Relaxed structures: Ca2NiSn2

In Ca2NiSn2, one Sn atom in 12 (9-fold site) was replaced by Al or As. All runs used one cell of 30 atoms, in which the atoms and the lattice relaxed.

Ca2NiSn2 (C2/m), relaxed in r2SCAN+rVV10:
{"group": "C2/m", "cell": {"a": 11.09, "b": 4.526, "c": 10.949, "beta": 117.92}, "sites": [["Ca", "4i", 0.0008, 0, 0.3342], ["Ca", "4i", 0.1864, 0, 0.1096], ["Ni", "4i", 0.2212, 0.5, 0.3514], ["Sn", "4i", 0.0125, 0.5, 0.8722], ["Sn", "4i", 0.1634, 0.5, 0.5616]]}

Al substituting for Sn (9-fold site) in Ca2NiSn2 (C2/m), 1 in 12, relaxed in r2SCAN:
30
Lattice="-5.5677 -6.8066 0.0061 -5.5677 6.8066 0.0061 5.153 0 -9.7019" pbc="T T T"
Ca 1.121 -2.32 -8.646
Ca -4.46 0 -8.635
Ca 1.121 2.32 -8.646
Sn -1.213 -4.518 -8.458
Sn -1.213 4.518 -8.458
Al -1.044 0 -8.41
Ca -2.136 -2.235 -6.459
Ca 3.422 0 -6.484
Ca -2.136 2.235 -6.459
Ni -5.338 -2.264 -6.277
Ni 0.186 0 -6.339
Ni -5.338 2.264 -6.277
Sn -4.518 -4.54 -5.455
Sn -4.518 4.54 -5.455
Sn -4.518 0 -5.448
Sn -1.489 -4.538 -4.259
Sn -1.478 0 -4.251
Sn -1.489 4.538 -4.259
Ni -0.653 -2.274 -3.41
Ni -6.215 0 -3.394
Ni -0.653 2.274 -3.41
Ca -3.864 -2.245 -3.219
Ca -9.414 0 -3.224
Ca -3.864 2.245 -3.219
Sn -4.773 -4.547 -1.241
Sn -4.773 4.547 -1.241
Ca -7.075 -2.261 -1.057
Sn -4.815 0 -1.147
Ca -1.523 0 -1.053
Ca -7.075 2.261 -1.057

Al substituting for Sn (9-fold site) in Ca2NiSn2 (C2/m), 1 in 12, relaxed in PBEsol:
30
Lattice="-5.5003 -6.7528 0.0018 -5.5003 6.7528 0.0018 5.0833 0 -9.6168" pbc="T T T"
Ca 1.1 -2.295 -8.568
Ca -4.401 0 -8.563
Ca 1.1 2.295 -8.568
Sn -1.207 -4.488 -8.382
Sn -1.207 4.488 -8.382
Al -1.052 0 -8.341
Ca -2.125 -2.218 -6.41
Ca 3.365 0 -6.425
Ca -2.125 2.218 -6.41
Ni 0.193 0 -6.295
Ni -5.265 -2.248 -6.244
Ni -5.265 2.248 -6.244
Sn -4.465 -4.505 -5.402
Sn -4.467 0 -5.396
Sn -4.465 4.505 -5.402
Sn -1.475 -4.502 -4.232
Sn -1.462 0 -4.226
Sn -1.475 4.502 -4.232
Ni -0.659 -2.256 -3.367
Ni -6.152 0 -3.356
Ni -0.659 2.256 -3.367
Ca -3.809 -2.23 -3.196
Ca -9.289 0 -3.202
Ca -3.809 2.23 -3.196
Sn -4.713 -4.512 -1.238
Sn -4.756 0 -1.155
Sn -4.713 4.512 -1.238
Ca -6.995 -2.247 -1.055
Ca -1.511 0 -1.05
Ca -6.995 2.247 -1.055

Al substituting for Sn (9-fold site) in Ca2NiSn2 (C2/m), 1 in 12, relaxed in r2SCAN+rVV10:
30
Lattice="-5.5382 -6.7809 0.0066 -5.5382 6.7809 0.0066 5.1267 0 -9.664" pbc="T T T"
Ca 1.118 -2.309 -8.61
Ca -4.43 0 -8.6
Ca 1.118 2.309 -8.61
Sn -1.206 -4.503 -8.424
Al -1.044 0 -8.38
Sn -1.206 4.503 -8.424
Ca 3.401 0 -6.46
Ca -2.128 -2.228 -6.436
Ca -2.128 2.228 -6.436
Ni -5.307 -2.257 -6.252
Ni 0.189 0 -6.316
Ni -5.307 2.257 -6.252
Sn -4.489 -4.524 -5.428
Sn -4.489 0 -5.424
Sn -4.489 4.524 -5.428
Sn -1.486 -4.52 -4.243
Sn -1.472 0 -4.237
Sn -1.486 4.52 -4.243
Ni -0.653 -2.266 -3.393
Ni -6.183 0 -3.381
Ni -0.653 2.266 -3.393
Ca -3.84 -2.237 -3.206
Ca -9.358 0 -3.207
Ca -3.84 2.237 -3.206
Sn -4.746 -4.529 -1.235
Sn -4.746 4.529 -1.235
Ca -7.04 -2.254 -1.052
Sn -4.788 0 -1.146
Ca -1.518 0 -1.051
Ca -7.04 2.254 -1.052

As substituting for Sn (9-fold site) in Ca2NiSn2 (C2/m), 1 in 12, relaxed in r2SCAN:
30
Lattice="-5.5285 -6.791 -0.0051 -5.5285 6.791 -0.0051 5.097 0 -9.6611" pbc="T T T"
Ca 1.022 -2.178 -8.599
Ca -4.413 0 -8.59
Ca 1.022 2.178 -8.599
Sn -1.233 -4.524 -8.427
As -1.186 0 -8.436
Sn -1.233 4.524 -8.427
Ca -2.097 -2.198 -6.495
Ca -2.097 2.198 -6.495
Ca -7.644 0 -6.436
Ni 0.175 0 -6.389
Ni -5.3 -2.271 -6.279
Ni -5.3 2.271 -6.279
Sn -4.479 -4.54 -5.441
Sn -4.472 0 -5.41
Sn -4.479 4.54 -5.441
Sn -1.497 -4.515 -4.239
Sn -1.482 0 -4.228
Sn -1.497 4.515 -4.239
Ni -0.65 -2.266 -3.376
Ni -6.193 0 -3.384
Ni -0.65 2.266 -3.376
Ca -3.839 -2.292 -3.238
Ca 1.685 0 -3.228
Ca -3.839 2.292 -3.238
Sn -4.748 0 -1.259
Sn -4.725 -4.524 -1.211
Sn -4.725 4.524 -1.211
Ca -7.019 -2.222 -1.025
Ca -1.489 0 -1.045
Ca -7.019 2.222 -1.025

As substituting for Sn (9-fold site) in Ca2NiSn2 (C2/m), 1 in 12, relaxed in PBEsol:
30
Lattice="-5.4649 -6.7366 -0.0105 -5.4649 6.7366 -0.0105 5.0288 0 -9.5681" pbc="T T T"
Ca 1.003 -2.163 -8.517
Ca -4.358 0 -8.515
Ca 1.003 2.163 -8.517
As -1.18 0 -8.354
Sn -1.233 -4.491 -8.346
Sn -1.233 4.491 -8.346
Ca -2.092 -2.182 -6.441
Ca -7.573 0 -6.385
Ca -2.092 2.182 -6.441
Ni 0.169 0 -6.345
Ni -5.233 -2.253 -6.241
Ni -5.233 2.253 -6.241
Sn -4.435 -4.505 -5.389
Sn -4.43 0 -5.359
Sn -4.435 4.505 -5.389
Sn -1.483 -4.478 -4.208
Sn -1.468 0 -4.2
Sn -1.483 4.478 -4.208
Ni -0.656 -2.247 -3.333
Ni -6.137 0 -3.348
Ni -0.656 2.247 -3.333
Ca -3.787 -2.27 -3.212
Ca 1.673 0 -3.195
Ca -3.787 2.27 -3.212
Sn -4.689 0 -1.25
Sn -4.666 -4.486 -1.211
Sn -4.666 4.486 -1.211
Ca -6.941 -2.205 -1.024
Ca -1.476 0 -1.042
Ca -6.941 2.205 -1.024

As substituting for Sn (9-fold site) in Ca2NiSn2 (C2/m), 1 in 12, relaxed in r2SCAN+rVV10:
30
Lattice="-5.4982 -6.7628 -0.0054 -5.4982 6.7628 -0.0054 5.0684 0 -9.6195" pbc="T T T"
Ca 1.019 -2.17 -8.562
Ca -4.382 0 -8.554
Ca 1.019 2.17 -8.562
Sn -1.228 -4.506 -8.392
As -1.184 0 -8.402
Sn -1.228 4.506 -8.392
Ca -2.091 -2.191 -6.47
Ca -2.091 2.191 -6.47
Ca -7.606 0 -6.411
Ni 0.174 0 -6.364
Ni -5.269 -2.262 -6.255
Ni -5.269 2.262 -6.255
Sn -4.452 -4.522 -5.416
Sn -4.445 0 -5.387
Sn -4.452 4.522 -5.416
Sn -1.493 -4.496 -4.223
Sn -1.476 0 -4.213
Sn -1.493 4.496 -4.223
Ni -0.649 -2.257 -3.359
Ni -6.161 0 -3.368
Ni -0.649 2.257 -3.359
Ca -3.814 -2.281 -3.223
Ca 1.68 0 -3.211
Ca -3.814 2.281 -3.223
Sn -4.72 0 -1.252
Sn -4.697 -4.504 -1.206
Sn -4.697 4.504 -1.206
Ca -6.982 -2.213 -1.021
Ca -1.484 0 -1.042
Ca -6.982 2.213 -1.021
